Relaxed structures from a DFT study of Nb on Cu's site at the 1/2⟨110⟩ edge dislocation in Cu (Fm-3m)

They can include metastable forms and reference structures, such as a clean host or a free molecule. Learned potentials proposed many of the starting structures, and made any amorphous part.

The defect in the perfect supercell (Cu287Nb), relaxed in PBEsol with the first 48 atoms held:
288
Lattice="20.1574 0 0 10.0787 18.5157 0 0 0 8.7284" pbc="T T T"
Cu 5.039 6.172 0
Cu 7.559 6.172 0
Cu 10.079 6.172 0
Cu 12.598 6.172 0
Cu 8.819 2.057 0.727
Cu 16.378 8.229 0.727
Cu 18.898 8.229 0.727
Cu 21.417 8.229 0.727
Cu 18.898 14.401 0.727
Cu 7.559 4.115 1.455
Cu 10.079 4.115 1.455
Cu 17.638 10.287 1.455
Cu 20.157 10.287 1.455
Cu 8.819 0 2.182
Cu 6.299 6.172 2.182
Cu 8.819 6.172 2.182
Cu 11.339 6.172 2.182
Cu 18.898 12.344 2.182
Cu 15.118 8.229 2.91
Cu 17.638 8.229 2.91
Cu 20.157 8.229 2.91
Cu 22.677 8.229 2.91
Cu 8.819 4.115 3.637
Cu 18.898 10.287 3.637
Cu 5.039 6.172 4.364
Cu 7.559 6.172 4.364
Cu 10.079 6.172 4.364
Cu 12.598 6.172 4.364
Cu 8.819 2.057 5.092
Cu 16.378 8.229 5.092
Cu 18.898 8.229 5.092
Cu 21.417 8.229 5.092
Cu 18.898 14.401 5.092
Cu 7.559 4.115 5.819
Cu 10.079 4.115 5.819
Cu 17.638 10.287 5.819
Cu 20.157 10.287 5.819
Cu 8.819 0 6.546
Cu 6.299 6.172 6.546
Cu 8.819 6.172 6.546
Cu 11.339 6.172 6.546
Cu 18.898 12.344 6.546
Cu 15.118 8.229 7.274
Cu 17.638 8.229 7.274
Cu 20.157 8.229 7.274
Cu 22.677 8.229 7.274
Cu 8.819 4.115 8.001
Cu 18.898 10.287 8.001
Cu 2.54 0.009 0.006
Cu 5.05 0.003 0.001
Cu 7.562 0.002 0.001
Cu 10.076 0.002 0.001
Cu 12.589 0.002 0.003
Cu 15.097 0.008 0.006
Cu 0.034 0.058 0.015
Cu 17.604 0.055 0.015
Cu 7.557 12.324 0.012
Cu 10.082 12.322 0.012
Cu 12.601 12.342 0.002
Cu 15.122 12.343 0
Cu 22.676 12.342 0
Cu 25.197 12.342 0.002
Cu 1.28 2.09 0.734
Cu 3.787 2.062 0.73
Cu 6.302 2.059 0.73
Cu 11.335 2.058 0.73
Cu 13.849 2.062 0.73
Cu 16.357 2.088 0.733
Cu 18.896 2.082 0.722
Cu 6.299 8.228 0.731
Cu 8.819 8.224 0.733
Cu 11.339 8.227 0.731
Cu 13.86 8.228 0.728
Cu 23.936 8.228 0.729
Cu 11.34 14.403 0.73
Cu 13.864 14.4 0.727
Cu 16.383 14.4 0.726
Cu 21.414 14.4 0.727
Cu 23.935 14.4 0.727
Cu 26.459 14.403 0.729
Cu 8.821 14.347 0.77
Cu 2.529 4.13 1.458
Cu 5.041 4.115 1.456
Cu 12.595 4.115 1.457
Cu 15.107 4.129 1.459
Cu 17.635 4.124 1.452
Cu 20.158 4.124 1.452
Cu 7.559 10.28 1.463
Cu 10.08 10.279 1.464
Cu 12.6 10.285 1.456
Cu 15.119 10.287 1.455
Cu 22.677 10.287 1.455
Cu 25.196 10.285 1.457
Cu 10.117 16.461 1.51
Cu 12.628 16.462 1.452
Cu 15.131 16.46 1.46
Cu 17.641 16.459 1.455
Cu 20.154 16.459 1.455
Cu 22.666 16.459 1.46
Cu 25.17 16.46 1.451
Cu 27.687 16.457 1.508
Cu 1.278 0.011 2.188
Cu 3.792 0.006 2.187
Cu 6.304 0.003 2.185
Cu 11.333 0.002 2.185
Cu 13.845 0.004 2.187
Cu 16.361 0.008 2.187
Cu 18.897 0.002 2.166
Cu 3.783 6.178 2.185
Cu 13.854 6.177 2.185
Cu 16.377 6.176 2.181
Cu 18.897 6.18 2.177
Cu 21.418 6.176 2.181
Cu 8.82 12.317 2.214
Cu 11.34 12.343 2.188
Cu 13.86 12.345 2.181
Cu 16.381 12.343 2.18
Cu 21.416 12.343 2.18
Cu 23.936 12.344 2.181
Cu 26.456 12.343 2.188
Cu 2.526 2.063 2.912
Cu 5.044 2.061 2.914
Cu 7.561 2.059 2.911
Cu 10.076 2.059 2.911
Cu 12.593 2.059 2.915
Cu 15.111 2.06 2.911
Cu 17.634 2.062 2.899
Cu 20.158 2.061 2.899
Cu 5.04 8.231 2.912
Cu 7.558 8.226 2.912
Cu 10.079 8.226 2.913
Cu 12.598 8.231 2.912
Cu 10.083 14.395 2.931
Cu 12.606 14.4 2.908
Cu 15.125 14.4 2.906
Cu 17.641 14.4 2.91
Cu 20.156 14.4 2.909
Cu 22.672 14.399 2.907
Cu 25.19 14.399 2.909
Cu 27.713 14.394 2.932
Cu 3.781 4.116 3.639
Cu 6.301 4.117 3.639
Cu 11.337 4.116 3.639
Cu 13.856 4.114 3.639
Cu 16.376 4.116 3.634
Cu 18.897 4.129 3.624
Cu 21.417 4.116 3.633
Cu 6.3 10.284 3.642
Cu 11.34 10.284 3.642
Cu 13.861 10.287 3.635
Cu 16.38 10.285 3.636
Cu 21.415 10.284 3.635
Cu 23.935 10.285 3.635
Cu 11.38 16.459 3.64
Cu 13.873 16.459 3.638
Cu 16.386 16.458 3.638
Cu 18.898 16.459 3.637
Cu 21.41 16.459 3.637
Cu 23.923 16.457 3.638
Cu 26.416 16.457 3.637
Cu 28.976 16.458 3.639
Cu 8.82 10.271 3.651
Cu 0.004 0.006 4.345
Cu 17.633 0.005 4.346
Cu 2.527 0.001 4.368
Cu 5.045 0.002 4.369
Cu 7.561 0.002 4.365
Cu 10.076 0.001 4.364
Cu 12.592 0.001 4.369
Cu 15.111 0 4.368
Cu 15.118 6.17 4.362
Cu 17.637 6.175 4.362
Cu 20.158 6.175 4.362
Cu 22.676 6.17 4.363
Cu 7.559 12.339 4.378
Cu 10.082 12.338 4.378
Cu 12.606 12.34 4.365
Cu 15.124 12.342 4.36
Cu 17.64 12.342 4.363
Cu 20.156 12.342 4.363
Cu 22.673 12.34 4.361
Cu 25.19 12.338 4.364
Cu 1.26 2.058 5.088
Cu 3.78 2.057 5.095
Cu 6.301 2.058 5.095
Cu 11.336 2.058 5.095
Cu 13.857 2.055 5.095
Cu 16.377 2.057 5.088
Cu 18.897 2.083 5.063
Cu 6.298 8.225 5.094
Cu 8.819 8.221 5.098
Cu 11.34 8.225 5.093
Cu 13.862 8.224 5.089
Cu 23.933 8.223 5.09
Cu 8.82 14.398 5.112
Cu 11.356 14.392 5.09
Cu 13.872 14.397 5.088
Cu 16.384 14.399 5.09
Cu 21.412 14.398 5.089
Cu 23.924 14.395 5.089
Cu 26.439 14.389 5.089
Cu 2.52 4.115 5.818
Cu 5.04 4.114 5.82
Cu 12.598 4.113 5.82
Cu 15.116 4.116 5.819
Cu 17.637 4.121 5.812
Cu 20.157 4.12 5.812
Cu 7.558 10.277 5.824
Cu 10.081 10.276 5.824
Cu 12.609 10.272 5.816
Cu 15.121 10.286 5.818
Cu 22.675 10.285 5.818
Cu 25.187 10.271 5.817
Cu 10.108 16.459 5.769
Cu 12.625 16.456 5.826
Cu 15.13 16.458 5.816
Cu 17.641 16.458 5.819
Cu 20.155 16.458 5.819
Cu 22.665 16.457 5.816
Cu 25.168 16.455 5.825
Cu 27.679 16.455 5.768
Cu 3.781 0 6.55
Cu 6.303 0.001 6.548
Cu 11.334 0.001 6.549
Cu 13.853 0 6.549
Cu 18.896 0.052 6.508
Cu 3.78 6.173 6.546
Cu 13.857 6.173 6.546
Cu 16.378 6.174 6.544
Cu 18.898 6.176 6.542
Cu 21.418 6.173 6.544
Cu 11.36 12.312 6.543
Cu 13.868 12.339 6.546
Cu 16.381 12.343 6.545
Cu 21.415 12.342 6.544
Cu 23.929 12.338 6.546
Cu 26.436 12.311 6.543
Cu 11.336 18.513 6.548
Cu 26.455 18.513 6.548
Cu 8.82 12.318 6.555
Cu 2.52 2.058 7.274
Cu 5.041 2.058 7.275
Cu 7.559 2.059 7.275
Cu 10.077 2.059 7.275
Cu 12.595 2.058 7.275
Cu 15.116 2.059 7.274
Cu 17.634 2.078 7.265
Cu 20.159 2.076 7.265
Cu 5.039 8.227 7.276
Cu 7.558 8.224 7.276
Cu 10.079 8.223 7.277
Cu 12.599 8.227 7.276
Cu 10.114 14.344 7.262
Cu 27.682 14.341 7.262
Cu 12.62 14.393 7.27
Cu 15.128 14.399 7.272
Cu 17.641 14.4 7.273
Cu 20.155 14.399 7.273
Cu 22.667 14.398 7.274
Cu 25.176 14.391 7.271
Cu 3.781 4.117 8.001
Cu 6.3 4.115 8.001
Cu 11.338 4.115 8.002
Cu 13.855 4.116 8.002
Cu 16.375 4.121 7.998
Cu 18.897 4.13 7.995
Cu 21.418 4.121 7.998
Cu 6.299 10.279 8.006
Cu 8.819 10.27 8.009
Cu 11.341 10.279 8.005
Cu 13.861 10.285 8.001
Cu 16.379 10.286 8.001
Cu 21.417 10.286 8.001
Cu 23.936 10.284 8.003
Cu 11.406 16.459 8.005
Cu 13.903 16.459 8.002
Cu 16.394 16.459 8
Cu 18.898 16.459 8.001
Cu 21.402 16.458 8.003
Cu 23.893 16.458 8.002
Cu 26.39 16.457 8
Nb 28.977 16.457 8.003
Cu 15.117 6.173 8.727
Cu 17.637 6.177 8.726
Cu 20.158 6.177 8.727
Cu 22.677 6.174 8.727
Cu 17.64 12.342 8.728
Cu 20.158 12.343 8.727
